Relaxed structures from a DFT study of Sb on Ga's site at the prismatic stacking fault on (11-20) in GaN (P63mc)

They can include metastable forms and reference structures, such as a clean host or a free molecule. Learned potentials proposed many of the starting structures, and made any amorphous part.

A guest at one site (Ga119N120Sb), relaxed in r2SCAN:
240
Lattice="10.3685 0 0 0 11.0286 0 -2.5921 0 24.0629" pbc="T T T"
Ga 0.001 0.921 0.734
N 3.231 0.922 0.734
Ga 5.184 0.922 0.742
N 8.417 0.921 0.737
N 0.64 4.599 0.734
Ga 2.592 4.6 0.733
N 5.824 4.601 0.741
Ga 7.777 4.6 0.734
Ga 0.001 6.436 0.732
N 3.232 6.437 0.732
Ga 5.185 6.437 0.736
N 8.417 6.436 0.734
N 0.64 10.113 0.733
Ga 2.593 10.113 0.731
N 5.824 10.114 0.737
Ga 7.777 10.113 0.734
N 0.637 1.839 2.325
Ga 2.589 1.839 2.323
N 5.822 1.84 2.332
Ga 7.774 1.84 2.325
Ga -0.002 3.676 2.321
N 3.229 3.677 2.322
Ga 5.182 3.677 2.325
N 8.414 3.677 2.324
N 0.637 7.354 2.324
Ga 2.59 7.354 2.321
N 5.821 7.354 2.327
Ga 7.774 7.354 2.323
Ga -0.002 9.191 2.321
N 3.229 9.191 2.321
Ga 5.182 9.19 2.323
N 8.414 9.191 2.323
Ga -0.005 0.916 3.911
N 3.226 0.917 3.912
Ga 5.179 0.915 3.915
N 8.411 0.918 3.914
N 0.634 4.593 3.913
Ga 2.587 4.595 3.911
N 5.819 4.593 3.916
Ga 7.771 4.596 3.912
Ga -0.005 6.43 3.91
N 3.226 6.432 3.911
Ga 5.179 6.43 3.913
N 8.411 6.433 3.912
N 0.634 10.107 3.913
Ga 2.587 10.109 3.91
N 5.818 10.107 3.915
Ga 7.771 10.11 3.912
N 0.631 1.832 5.504
Ga 2.584 1.836 5.501
N 5.815 1.832 5.508
Ga 7.768 1.838 5.502
Ga -0.008 3.669 5.5
N 3.223 3.673 5.501
Ga 5.176 3.669 5.502
N 8.408 3.675 5.503
N 0.632 7.346 5.503
N 5.816 7.346 5.506
Ga 2.585 7.35 5.501
Ga 7.769 7.352 5.502
Ga -0.008 9.183 5.5
N 3.224 9.187 5.501
Ga 5.177 9.182 5.501
N 8.408 9.189 5.503
Ga -0.015 0.901 7.083
N 3.22 0.915 7.09
Ga 5.17 0.899 7.087
N 8.404 0.92 7.09
N 0.628 4.583 7.092
Ga 2.578 4.6 7.083
N 5.813 4.582 7.094
Ga 7.763 4.602 7.086
Ga -0.012 6.416 7.085
N 3.221 6.433 7.09
Ga 5.171 6.415 7.087
N 8.406 6.435 7.091
N 0.629 10.096 7.092
Ga 2.579 10.111 7.084
N 5.813 10.094 7.093
Ga 7.763 10.115 7.086
N 0.634 1.827 8.668
Ga 2.577 1.844 8.681
N 5.818 1.824 8.673
Ga 7.761 1.85 8.682
Ga 5.173 3.647 8.684
Ga -0.015 3.65 8.683
N 3.229 3.664 8.662
N 8.411 3.673 8.671
N 0.64 7.341 8.671
N 5.822 7.338 8.676
Ga 2.584 7.355 8.688
Ga 7.766 7.363 8.686
Ga -0.01 9.164 8.685
N 3.231 9.181 8.67
Ga 5.175 9.162 8.687
N 8.415 9.187 8.67
Ga -0.013 0.927 10.226
Ga 5.169 0.924 10.232
N 3.229 0.966 10.238
N 8.413 0.969 10.232
N 0.641 4.53 10.236
Ga 2.582 4.549 10.224
N 5.829 4.521 10.239
Ga 7.77 4.572 10.234
Ga -0.006 6.441 10.229
Ga 5.182 6.43 10.235
N 3.24 6.457 10.231
N 8.422 6.482 10.236
N 0.644 10.049 10.236
N 5.83 10.049 10.236
Ga 2.584 10.084 10.224
Ga 7.774 10.086 10.23
Ga 2.574 0.918 12.081
Ga 7.738 0.928 12.07
N 0.636 0.985 12.073
N 5.798 0.962 12.087
N 3.232 4.484 12.072
N 8.419 4.535 12.082
Ga -0.01 4.584 12.084
Ga 5.172 4.561 12.085
Ga 2.585 6.395 12.07
Ga 7.773 6.439 12.085
N 0.646 6.483 12.076
N 5.832 6.466 12.083
N 3.23 10.036 12.07
Ga -0.001 10.096 12.086
Ga 5.175 10.08 12.081
N 8.43 10.056 12.077
Ga -0.099 1.892 13.574
N 8.338 1.851 13.617
N 0.63 3.684 13.647
Ga 7.742 3.676 13.639
N 3.237 7.272 13.616
N 8.428 7.333 13.646
Ga -0.001 7.36 13.634
Ga 5.178 7.355 13.632
Ga 2.594 9.084 13.585
N 0.646 9.192 13.649
N 5.856 9.168 13.612
Ga 7.78 9.152 13.614
N 3.225 1.811 13.672
Ga 5.196 1.843 13.662
Ga 2.571 3.657 13.651
N 5.8 3.68 13.664
Ga 7.788 0.911 15.242
N 0.33 0.965 15.178
Ga -0.004 4.61 15.242
N 3.221 4.585 15.244
N 8.416 4.592 15.231
N 0.641 6.444 15.236
Ga 2.591 6.422 15.244
N 5.82 6.449 15.239
Ga 7.772 6.427 15.245
N 3.376 9.817 15.17
Ga -0.07 10.099 15.229
Ga 5.27 10.058 15.233
N 8.363 10.074 15.233
N 5.812 0.914 15.265
Ga 5.174 4.616 15.253
Sb 2.531 0.804 15.421
Ga -0.062 1.87 16.846
N 0.642 3.691 16.837
N 5.855 3.731 16.838
Ga 7.787 3.709 16.841
N 8.425 7.342 16.833
Ga 0.008 7.357 16.832
Ga 5.187 7.352 16.843
N 0.647 9.203 16.811
Ga 2.611 9.151 16.83
Ga 5.277 1.883 16.886
N 8.367 1.855 16.854
Ga 2.602 3.758 16.889
N 3.234 7.317 16.851
N 5.848 9.18 16.861
Ga 7.786 9.177 16.853
N 3.382 2.03 17.052
N 0.65 0.944 18.416
N -1.939 4.607 18.44
Ga 0.009 4.612 18.439
Ga 5.188 4.612 18.442
N 5.834 6.446 18.439
Ga 7.784 6.441 18.436
N 0.641 6.452 18.433
N -1.928 10.112 18.429
Ga 0.025 10.124 18.417
N 3.239 10.123 18.417
Ga 5.196 10.116 18.432
N 5.852 0.914 18.463
Ga 7.79 0.916 18.453
Ga 2.614 0.951 18.473
N 3.237 4.652 18.482
Ga 2.593 6.461 18.463
N -1.938 1.847 20.033
Ga 0.013 1.85 20.026
Ga 5.19 1.845 20.036
N 0.65 3.688 20.026
Ga 2.604 3.688 20.042
N 5.831 3.683 20.026
Ga 7.784 3.682 20.025
N -1.946 7.363 20.025
Ga 0.005 7.37 20.024
N 3.241 7.383 20.041
Ga 5.194 7.366 20.028
N 0.651 9.207 20.016
Ga 2.604 9.214 20.026
N 5.833 9.202 20.028
Ga 7.787 9.201 20.022
N 3.238 1.849 20.073
N 0.644 0.927 21.618
Ga 2.596 0.927 21.643
N 5.832 0.927 21.626
Ga 7.784 0.926 21.62
N -1.948 4.603 21.616
Ga 0.006 4.606 21.615
N 3.238 4.61 21.63
Ga 5.19 4.604 21.618
N 0.644 6.444 21.613
Ga 2.598 6.447 21.621
N 5.829 6.441 21.617
Ga 7.782 6.441 21.614
N -1.946 10.117 21.616
Ga 0.006 10.119 21.611
N 3.239 10.122 21.623
Ga 5.192 10.119 21.618
N -1.95 1.845 23.211
Ga 0.002 1.845 23.208
N 3.236 1.848 23.226
Ga 5.188 1.845 23.212
N 0.642 3.683 23.206
Ga 2.595 3.684 23.213
N 5.827 3.682 23.208
Ga 7.78 3.682 23.206
N -1.95 7.358 23.206
Ga 0.003 7.359 23.204
N 3.235 7.36 23.213
Ga 5.188 7.358 23.207
N 0.643 9.196 23.202
Ga 2.596 9.196 23.207
N 5.827 9.195 23.208
Ga 7.78 9.195 23.204

A guest at one site (Ga119N120Sb), relaxed in r2SCAN:
240
Lattice="10.3685 0 0 0 11.0286 0 -2.5921 0 24.0629" pbc="T T T"
Ga 0 0.916 0.739
N 3.232 0.917 0.734
Ga 5.184 0.917 0.736
N 8.416 0.916 0.739
N 0.641 4.596 0.749
Ga 2.592 4.595 0.738
N 5.824 4.596 0.741
Ga 7.777 4.595 0.741
Ga 0.001 6.432 0.74
N 3.232 6.432 0.735
Ga 5.185 6.433 0.738
N 8.416 6.432 0.738
N 0.64 10.108 0.739
Ga 2.592 10.109 0.735
N 5.824 10.109 0.736
Ga 7.777 10.108 0.737
N 0.64 1.837 2.329
Ga 2.592 1.837 2.325
N 5.824 1.837 2.326
Ga 7.777 1.837 2.327
Ga 0 3.674 2.333
N 3.232 3.675 2.327
Ga 5.184 3.674 2.328
N 8.416 3.674 2.329
N 0.64 7.352 2.329
Ga 2.592 7.352 2.326
N 5.824 7.352 2.327
Ga 7.777 7.353 2.326
Ga 0 9.189 2.328
N 3.232 9.19 2.326
Ga 5.184 9.189 2.326
N 8.416 9.189 2.327
Ga 0 0.916 3.918
N 3.232 0.919 3.915
Ga 5.184 0.917 3.915
N 8.416 0.919 3.916
N 0.64 4.594 3.92
Ga 2.592 4.596 3.915
N 5.824 4.594 3.916
Ga 7.776 4.596 3.916
Ga 0 6.431 3.917
N 3.232 6.433 3.915
Ga 5.184 6.432 3.916
N 8.416 6.433 3.916
N 0.64 10.108 3.917
Ga 2.592 10.11 3.915
N 5.824 10.108 3.915
Ga 7.777 10.11 3.916
N 0.639 1.835 5.509
Ga 2.592 1.841 5.505
N 5.824 1.835 5.506
Ga 7.777 1.841 5.505
Ga 0 3.672 5.507
N 3.232 3.678 5.505
Ga 5.184 3.672 5.504
N 8.416 3.678 5.505
N 5.824 7.35 5.506
N 0.64 7.35 5.508
Ga 2.592 7.355 5.505
Ga 7.777 7.356 5.505
Ga 0 9.187 5.507
N 3.232 9.193 5.506
Ga 5.185 9.187 5.505
N 8.416 9.193 5.506
Ga -0.003 0.906 7.092
N 3.231 0.926 7.095
Ga 5.182 0.906 7.089
N 8.416 0.926 7.094
N 0.64 4.588 7.095
Ga 2.589 4.607 7.087
N 5.824 4.588 7.092
Ga 7.774 4.608 7.085
Ga -0.003 6.422 7.091
N 3.231 6.441 7.095
Ga 5.182 6.421 7.09
N 8.416 6.442 7.094
N 0.639 10.102 7.097
Ga 2.589 10.121 7.09
N 5.823 10.102 7.094
Ga 7.774 10.121 7.089
N 0.65 1.833 8.677
N 5.834 1.833 8.674
Ga 2.593 1.856 8.69
Ga 7.778 1.857 8.687
Ga 0.001 3.656 8.687
N 3.243 3.679 8.67
Ga 5.186 3.657 8.685
N 8.427 3.679 8.665
N 0.65 7.349 8.677
N 5.834 7.349 8.674
Ga 2.593 7.372 8.689
Ga 7.778 7.374 8.688
Ga 0.002 9.173 8.693
N 3.242 9.196 8.675
Ga 5.186 9.172 8.688
N 8.427 9.197 8.674
Ga 0.007 0.936 10.241
Ga 5.193 0.933 10.236
N 3.251 0.977 10.243
N 8.435 0.978 10.239
N 0.661 4.539 10.236
N 5.842 4.54 10.233
Ga 2.599 4.583 10.225
Ga 7.785 4.581 10.221
Ga 0.005 6.446 10.236
Ga 5.196 6.448 10.236
N 3.253 6.491 10.238
N 8.434 6.491 10.236
N 0.659 10.055 10.244
Ga 2.601 10.096 10.237
N 5.843 10.052 10.239
Ga 7.784 10.097 10.235
Ga 2.596 0.931 12.088
Ga 7.788 0.934 12.088
N 0.657 0.977 12.093
N 5.844 0.972 12.081
N 3.247 4.537 12.072
N 8.443 4.521 12.053
Ga 0.013 4.571 12.084
Ga 5.188 4.576 12.079
Ga 2.596 6.446 12.081
Ga 7.79 6.434 12.087
N 0.657 6.484 12.085
N 5.845 6.481 12.086
Ga 0.006 10.096 12.092
N 3.252 10.055 12.085
Ga 5.195 10.095 12.087
N 8.435 10.057 12.08
Ga 5.179 1.846 13.632
Ga 7.757 3.645 13.593
Ga 2.602 3.655 13.616
N 5.826 3.66 13.623
N 3.239 7.347 13.641
Ga 0.004 7.369 13.636
Ga 5.184 7.37 13.631
N 8.433 7.356 13.633
Ga 2.592 9.168 13.631
N 5.833 9.192 13.647
Ga 7.778 9.167 13.624
N 3.233 1.827 13.659
N 8.433 1.826 13.655
Ga 0.007 1.857 13.653
N 0.657 3.687 13.666
N 0.652 9.193 13.653
N 8.306 4.644 15.127
Ga 2.601 0.876 15.237
N 5.817 0.905 15.208
Ga 7.755 0.865 15.217
Ga -0.119 4.63 15.199
N 3.357 4.616 15.178
Ga 5.315 4.603 15.243
N 0.647 6.426 15.236
Ga 2.6 6.435 15.227
N 5.816 6.476 15.239
Ga 7.754 6.462 15.226
Ga -0.001 10.11 15.244
N 3.229 10.078 15.238
Ga 5.181 10.108 15.241
N 8.42 10.07 15.225
N 0.648 0.924 15.255
N 8.311 1.704 16.834
Ga -0.112 1.785 16.835
N 3.361 1.751 16.833
Ga 5.319 1.834 16.835
N -0.192 3.677 16.833
Sb 2.515 3.665 16.837
N 5.916 3.676 16.834
Ga 8.01 3.671 16.834
Ga 0.005 7.338 16.835
N 3.224 7.338 16.833
N 8.422 7.343 16.834
Ga 5.18 7.362 16.835
N 0.637 9.183 16.834
Ga 2.586 9.177 16.835
N 5.825 9.198 16.834
Ga 7.784 9.185 16.835
N 0.648 0.919 18.416
Ga 2.604 0.888 18.439
Ga 5.318 4.594 18.432
N 0.648 6.419 18.434
Ga 2.604 6.447 18.447
N 5.818 6.469 18.431
Ga 7.758 6.472 18.449
N -1.948 10.08 18.444
Ga 0.002 10.101 18.431
N 3.23 10.086 18.432
Ga 5.184 10.099 18.434
N 5.818 0.9 18.463
Ga 7.758 0.879 18.459
Ga -0.114 4.619 18.474
N 3.36 4.626 18.495
N 8.309 4.652 18.541
N -1.945 1.832 20.027
Ga 0.007 1.84 20.014
N 3.223 1.834 20.021
Ga 5.178 1.83 20.035
N 0.648 3.684 20.014
Ga 2.604 3.677 20.05
N -1.946 7.364 20.045
Ga 0.003 7.352 20.027
N 3.229 7.354 20.037
Ga 5.182 7.354 20.033
N 0.642 9.19 20.026
Ga 2.591 9.188 20.034
N 5.822 9.189 20.032
Ga 7.777 9.187 20.04
N 5.818 3.657 20.057
Ga 7.758 3.666 20.073
N 0.639 0.921 21.612
Ga 2.589 0.917 21.621
N 5.824 0.916 21.625
Ga 7.78 0.92 21.622
N -1.946 4.591 21.649
Ga 0.003 4.592 21.622
N 3.229 4.596 21.632
Ga 5.182 4.594 21.628
N 0.639 6.431 21.619
Ga 2.589 6.433 21.626
N 5.825 6.429 21.619
Ga 7.781 6.427 21.622
N -1.952 10.113 21.626
Ga -0.001 10.111 21.616
N 3.232 10.111 21.619
Ga 5.186 10.109 21.621
N -1.953 1.837 23.215
Ga -0.001 1.837 23.207
N 3.232 1.837 23.208
Ga 5.186 1.837 23.213
N 0.641 3.673 23.211
Ga 2.591 3.673 23.219
N 5.823 3.674 23.218
Ga 7.777 3.674 23.227
N -1.953 7.352 23.213
Ga -0.002 7.352 23.209
N 3.233 7.353 23.211
Ga 5.187 7.35 23.21
N 0.64 9.19 23.207
Ga 2.593 9.19 23.21
N 5.824 9.188 23.211
Ga 7.777 9.189 23.212

A guest at one site (Ga119N120Sb), relaxed in r2SCAN:
240
Lattice="10.3685 0 0 0 11.0286 0 -2.5921 0 24.0629" pbc="T T T"
Ga 0.004 0.924 0.733
N 3.235 0.925 0.731
Ga 5.188 0.924 0.736
N 8.42 0.924 0.737
N 0.643 4.602 0.74
Ga 2.594 4.603 0.737
Ga 7.78 4.602 0.741
Ga 0.003 6.439 0.735
N 3.235 6.44 0.735
Ga 5.188 6.441 0.743
N 8.42 6.439 0.738
N 0.643 10.115 0.735
Ga 2.595 10.116 0.733
N 5.827 10.117 0.742
Ga 7.78 10.116 0.736
N 5.828 4.605 0.755
N 0.64 1.841 2.325
Ga 2.593 1.842 2.322
N 5.824 1.842 2.329
Ga 7.777 1.842 2.325
Ga 0.001 3.679 2.326
N 3.232 3.679 2.326
Ga 5.184 3.679 2.334
N 8.417 3.679 2.33
N 0.64 7.356 2.327
Ga 2.593 7.357 2.325
N 5.824 7.358 2.334
Ga 7.777 7.357 2.327
Ga 0.001 9.193 2.323
N 3.232 9.194 2.324
Ga 5.185 9.194 2.327
N 8.417 9.194 2.326
Ga -0.002 0.918 3.913
N 3.229 0.92 3.913
Ga 5.182 0.918 3.915
N 8.414 0.921 3.915
N 0.637 4.596 3.917
Ga 2.589 4.598 3.915
N 5.821 4.596 3.924
Ga 7.774 4.598 3.917
Ga -0.002 6.433 3.914
N 3.229 6.435 3.915
Ga 5.182 6.433 3.918
N 8.413 6.435 3.916
N 0.637 10.11 3.915
Ga 2.59 10.112 3.913
N 5.822 10.11 3.919
Ga 7.774 10.112 3.915
N 0.634 1.834 5.506
Ga 2.587 1.839 5.503
N 5.819 1.834 5.508
Ga 7.772 1.84 5.504
Ga -0.005 3.672 5.503
N 3.226 3.676 5.506
Ga 5.179 3.671 5.508
N 8.411 3.677 5.507
N 0.634 7.349 5.507
N 5.818 7.349 5.511
Ga 2.587 7.354 5.505
Ga 7.771 7.355 5.506
Ga -0.005 9.186 5.503
N 3.227 9.191 5.504
Ga 5.18 9.186 5.505
N 8.411 9.192 5.506
Ga -0.01 0.903 7.087
N 3.224 0.921 7.092
Ga 5.174 0.903 7.088
N 8.408 0.923 7.094
N 0.631 4.585 7.094
Ga 2.581 4.602 7.088
N 5.815 4.584 7.099
Ga 7.765 4.604 7.089
Ga -0.011 6.419 7.088
N 3.223 6.436 7.095
Ga 5.173 6.417 7.091
N 8.407 6.438 7.096
N 0.632 10.099 7.094
Ga 2.582 10.116 7.087
N 5.816 10.098 7.096
Ga 7.766 10.118 7.089
N 0.64 1.829 8.673
Ga 2.583 1.849 8.685
N 5.824 1.828 8.674
Ga 7.768 1.852 8.687
Ga -0.011 3.652 8.684
N 3.231 3.672 8.673
Ga 5.174 3.65 8.689
N 8.414 3.676 8.673
N 0.639 7.343 8.675
N 5.822 7.34 8.679
Ga 2.583 7.361 8.691
Ga 7.766 7.367 8.689
Ga -0.008 9.167 8.687
N 3.233 9.184 8.67
Ga 5.177 9.164 8.688
N 8.417 9.189 8.674
Ga -0.003 0.929 10.233
Ga 5.183 0.924 10.233
N 3.241 0.963 10.234
N 8.425 0.97 10.238
N 0.644 4.534 10.234
N 5.825 4.529 10.244
Ga 2.584 4.567 10.232
Ga 7.767 4.574 10.232
Ga -0.008 6.443 10.233
Ga 5.178 6.438 10.239
N 3.236 6.475 10.243
N 8.419 6.483 10.241
N 0.648 10.049 10.238
N 5.834 10.045 10.238
Ga 2.59 10.083 10.229
Ga 7.775 10.089 10.234
Ga 2.588 0.918 12.075
Ga 7.773 0.928 12.084
N 0.648 0.971 12.081
N 5.831 0.967 12.079
N 3.227 4.518 12.087
N 8.413 4.526 12.077
Ga -0.014 4.568 12.074
Ga 5.168 4.57 12.09
Ga 2.576 6.422 12.087
Ga 7.767 6.436 12.089
N 0.636 6.479 12.082
N 5.825 6.474 12.09
N 3.241 10.033 12.074
N 8.424 10.05 12.082
Ga -0.004 10.092 12.084
Ga 5.183 10.082 12.085
N 3.224 1.812 13.642
Ga 5.17 1.839 13.633
N 8.42 1.833 13.643
Ga -0.008 1.852 13.634
Ga 2.566 3.632 13.632
Ga 7.737 3.646 13.62
N 0.626 3.682 13.644
N 3.224 7.307 13.649
N 8.408 7.342 13.647
Ga -0.018 7.371 13.629
Ga 5.166 7.358 13.638
Ga 2.581 9.129 13.612
N 0.638 9.188 13.641
N 5.824 9.178 13.646
Ga 7.767 9.165 13.632
N 5.795 3.667 13.655
Ga 2.591 0.819 15.192
N 0.635 0.92 15.232
N 5.849 0.899 15.197
Ga 7.778 0.885 15.217
Ga -0.106 4.642 15.177
N 8.324 4.604 15.199
N 0.619 6.444 15.227
N 5.788 6.442 15.246
Ga 7.736 6.44 15.239
N 3.226 10.026 15.198
Ga -0.004 10.107 15.236
Ga 5.174 10.106 15.233
N 8.418 10.084 15.229
N 3.217 4.566 15.254
Ga 5.196 4.593 15.26
Ga 2.566 6.425 15.254
N 3.379 1.553 16.763
Ga -0.066 1.819 16.816
Ga 5.276 1.779 16.822
N 8.364 1.807 16.824
N 0.324 3.716 16.77
Ga 7.792 3.676 16.829
N 3.221 7.347 16.838
Ga -0.001 7.357 16.829
Ga 5.176 7.364 16.841
N 8.416 7.353 16.821
N 0.642 9.194 16.827
Ga 2.595 9.186 16.83
N 5.821 9.201 16.829
Ga 7.776 9.191 16.831
N 5.814 3.667 16.855
Sb 2.533 3.571 17.008
N 0.647 0.929 18.405
Ga 2.612 0.882 18.423
Ga 7.787 0.906 18.445
Ga -0.062 4.624 18.439
N 8.367 4.613 18.448
N 0.642 6.445 18.43
N 5.856 6.486 18.432
Ga 7.788 6.468 18.434
N -1.943 10.1 18.426
Ga 0.008 10.112 18.424
N 3.234 10.076 18.444
Ga 5.187 10.107 18.434
N 5.849 0.906 18.454
Ga 5.279 4.639 18.478
Ga 2.602 6.516 18.482
N 3.384 4.788 18.643
N -1.927 1.841 20.02
Ga 5.196 1.844 20.024
Ga 0.026 1.852 20.009
N 3.24 1.852 20.009
N 0.65 3.7 20.009
Ga 7.79 3.674 20.045
N -1.938 7.365 20.031
Ga 0.01 7.368 20.031
Ga 5.188 7.369 20.034
N 0.642 9.208 20.025
N 5.835 9.202 20.031
Ga 7.785 9.199 20.027
Ga 2.615 3.709 20.063
N 5.853 3.67 20.055
N 3.238 7.409 20.074
Ga 2.594 9.219 20.054
N 0.651 0.935 21.608
Ga 2.604 0.942 21.618
N 5.834 0.93 21.62
Ga 7.787 0.929 21.614
N -1.938 4.604 21.625
Ga 0.013 4.606 21.618
Ga 5.19 4.602 21.628
N 0.65 6.444 21.618
Ga 2.604 6.446 21.634
N 5.831 6.44 21.619
Ga 7.784 6.439 21.617
N -1.946 10.12 21.617
Ga 0.006 10.126 21.615
N 3.241 10.14 21.633
Ga 5.194 10.123 21.619
N 3.238 4.606 21.664
N -1.946 1.846 23.207
Ga 0.006 1.847 23.203
Ga 5.193 1.847 23.21
N 3.239 1.851 23.214
N 0.644 3.684 23.21
Ga 2.596 3.684 23.234
N 5.833 3.684 23.218
Ga 7.784 3.684 23.212
N -1.947 7.36 23.208
Ga 0.006 7.362 23.208
N 3.238 7.367 23.222
Ga 5.191 7.361 23.21
N 0.645 9.201 23.204
Ga 2.599 9.204 23.213
N 5.83 9.198 23.209
Ga 7.782 9.198 23.206

A guest at one site (Ga119N120Sb), relaxed in r2SCAN:
240
Lattice="10.3685 0 0 0 11.0286 0 -2.5921 0 24.0629" pbc="T T T"
N 3.218 0.946 0.732
Ga 5.198 0.914 0.732
N 8.094 0.855 0.731
Sb -0.054 1.101 0.732
N 0.635 4.585 0.731
Ga 2.593 4.601 0.732
N 5.838 4.596 0.731
Ga 7.79 4.579 0.731
Ga -0.006 6.431 0.732
N 3.223 6.444 0.732
Ga 5.179 6.431 0.732
N 8.41 6.424 0.731
Ga 7.677 10.036 0.731
N 0.636 10.108 0.731
Ga 2.614 10.123 0.732
N 5.736 10.065 0.731
N 3.25 3.715 2.33
Ga 5.188 3.699 2.331
N 8.418 3.658 2.334
N 5.813 7.343 2.33
Ga 7.766 7.336 2.33
N 0.626 7.357 2.326
Ga 2.58 7.354 2.328
Ga -0.02 9.188 2.343
N 3.202 9.196 2.336
Ga 5.152 9.173 2.342
N 8.398 9.178 2.324
N 5.767 1.847 2.353
Ga 7.707 1.836 2.354
Ga 2.679 1.863 2.385
Ga 0.013 3.702 2.369
N 0.782 1.933 2.601
N 8.413 0.918 3.926
Ga 2.587 4.606 3.927
N 5.828 4.598 3.93
Ga 7.78 4.593 3.927
N 3.226 6.445 3.923
Ga 5.179 6.431 3.926
N 8.409 6.434 3.924
Ga -0.008 6.452 3.934
N 0.625 10.108 3.934
Ga 2.581 10.112 3.934
N 5.822 10.096 3.92
Ga 7.772 10.104 3.92
Ga 0.003 0.921 4.017
N 3.256 0.901 3.962
Ga 5.189 0.905 3.95
N 0.636 4.632 3.95
Ga 2.588 1.841 5.531
N 5.83 1.836 5.529
Ga 7.779 1.841 5.527
Ga 0.004 3.679 5.53
N 3.229 3.68 5.516
Ga 5.183 3.671 5.516
N 8.418 3.678 5.519
N 5.818 7.349 5.517
N 0.635 7.359 5.527
Ga 2.588 7.358 5.519
Ga 7.77 7.355 5.516
Ga -0.007 9.189 5.531
N 3.226 9.194 5.522
Ga 5.179 9.186 5.518
N 8.41 9.192 5.517
N 0.637 1.841 5.594
Ga -0.008 0.906 7.148
N 3.232 0.927 7.119
Ga 5.18 0.907 7.11
N 8.411 0.923 7.117
N 0.638 4.594 7.118
Ga 2.588 4.607 7.104
N 5.821 4.586 7.107
Ga 7.771 4.606 7.102
Ga -0.006 6.424 7.107
N 3.228 6.441 7.107
Ga 5.178 6.42 7.102
N 8.412 6.441 7.105
N 0.636 10.103 7.119
Ga 2.587 10.123 7.108
N 5.819 10.1 7.107
Ga 7.768 10.119 7.103
N 0.65 1.838 8.718
N 5.831 1.834 8.693
Ga 2.592 1.858 8.711
Ga 7.773 1.857 8.707
Ga 0 3.659 8.709
N 3.24 3.681 8.689
Ga 5.183 3.658 8.702
N 8.424 3.68 8.687
N 0.647 7.348 8.691
N 5.831 7.347 8.686
Ga 2.591 7.371 8.702
Ga 7.774 7.37 8.701
Ga -0.002 9.169 8.709
N 3.239 9.193 8.69
Ga 5.182 9.17 8.702
N 8.423 9.192 8.687
Ga 2.598 4.582 10.249
Ga 7.782 4.581 10.247
Ga 5.19 6.448 10.248
Ga 7.782 10.092 10.248
Ga 0.004 0.934 10.265
Ga 5.189 0.932 10.251
N 3.25 0.973 10.258
N 8.432 0.972 10.253
N 0.657 4.542 10.256
N 5.841 4.54 10.252
Ga 0.006 6.448 10.251
N 3.249 6.49 10.253
N 8.433 6.49 10.251
N 0.656 10.051 10.258
Ga 2.597 10.093 10.251
N 5.84 10.051 10.252
Ga 2.598 0.93 12.102
Ga 7.78 0.931 12.096
N 0.658 0.969 12.104
N 5.84 0.972 12.096
N 3.249 4.539 12.096
N 8.433 4.54 12.093
Ga 0.006 4.581 12.101
Ga 5.19 4.581 12.098
Ga 2.598 6.448 12.1
Ga 7.782 6.448 12.098
N 0.656 6.49 12.098
N 5.84 6.489 12.095
Ga 0.005 10.089 12.103
N 3.249 10.05 12.097
Ga 5.189 10.092 12.099
N 8.432 10.05 12.094
N 8.424 1.835 13.65
Ga -0.002 1.857 13.646
Ga 5.182 1.856 13.643
Ga 2.591 3.657 13.645
Ga 7.775 3.657 13.641
Ga -0.002 7.37 13.648
Ga 5.183 7.37 13.646
Ga 2.591 9.169 13.647
Ga 7.774 9.169 13.643
N 3.24 1.834 13.66
N 0.647 3.679 13.66
N 5.831 3.679 13.659
N 3.24 7.346 13.661
N 8.424 7.347 13.658
N 0.648 9.191 13.663
N 5.831 9.192 13.66
N 0.637 0.924 15.237
Ga 2.586 0.905 15.242
N 5.82 0.924 15.235
Ga 7.77 0.906 15.228
Ga -0.006 4.607 15.244
N 3.229 4.587 15.239
Ga 5.178 4.606 15.243
N 8.413 4.589 15.233
N 0.637 6.439 15.241
Ga 2.586 6.42 15.245
N 5.82 6.439 15.24
Ga 7.77 6.42 15.241
Ga -0.006 10.12 15.244
N 3.228 10.1 15.24
Ga 5.178 10.12 15.243
N 8.412 10.101 15.234
Ga -0.002 1.841 16.822
N 3.228 1.836 16.823
Ga 5.179 1.841 16.822
N 8.415 1.839 16.798
N 0.637 3.679 16.827
Ga 2.59 3.673 16.829
N 5.821 3.678 16.827
Ga 7.775 3.674 16.821
N 3.228 7.348 16.829
N 8.413 7.349 16.824
Ga -0.003 7.354 16.829
Ga 5.181 7.354 16.829
N 0.636 9.191 16.827
Ga 2.589 9.185 16.829
N 5.82 9.19 16.827
Ga 7.773 9.184 16.822
N 0.64 0.92 18.409
Ga 2.59 0.917 18.412
N 5.819 0.915 18.409
Ga 7.77 0.916 18.374
N -1.954 4.6 18.408
Ga -0.002 4.597 18.418
N 3.229 4.593 18.42
Ga 5.182 4.596 18.419
N 0.636 6.434 18.42
Ga 2.589 6.43 18.42
N 5.82 6.434 18.421
Ga 7.773 6.434 18.415
N -1.956 10.109 18.408
Ga -0.003 10.112 18.415
N 3.227 10.107 18.419
Ga 5.179 10.108 18.417
N -1.955 1.844 19.934
Ga -0.005 1.839 19.996
N 3.238 1.838 19.998
Ga 5.187 1.838 19.999
N 0.637 3.677 20.012
Ga 2.591 3.674 20.011
N 5.826 3.675 20.007
Ga 7.78 3.681 19.996
N -1.957 7.362 20.001
Ga -0.004 7.355 20.008
N 3.226 7.352 20.01
Ga 5.177 7.352 20.01
N 0.634 9.19 20.006
Ga 2.587 9.188 20.009
N 5.818 9.189 20.01
Ga 7.769 9.191 19.995
Ga 7.779 0.922 21.509
N 0.664 0.9 21.565
Ga 2.596 0.906 21.576
N 5.82 0.917 21.6
N -1.957 4.633 21.576
Ga -0.005 4.605 21.599
N 3.236 4.599 21.596
Ga 5.187 4.592 21.598
N 0.634 6.443 21.603
Ga 2.587 6.432 21.6
N 5.817 6.432 21.602
Ga 7.769 6.453 21.592
N -1.968 10.109 21.592
Ga -0.012 10.11 21.593
N 3.23 10.097 21.606
Ga 5.18 10.103 21.605
N -1.811 1.932 22.927
Ga 0.087 1.863 23.142
N 3.175 1.847 23.173
Ga 5.115 1.836 23.171
N 0.657 3.714 23.196
Ga 2.596 3.7 23.195
N 5.825 3.658 23.192
Ga 7.789 3.702 23.157
N 3.221 7.343 23.197
Ga 5.174 7.336 23.196
N -1.966 7.357 23.2
Ga -0.012 7.353 23.198
N 0.609 9.196 23.191
Ga 2.559 9.173 23.184
N 5.806 9.178 23.202
Ga 7.756 9.188 23.183
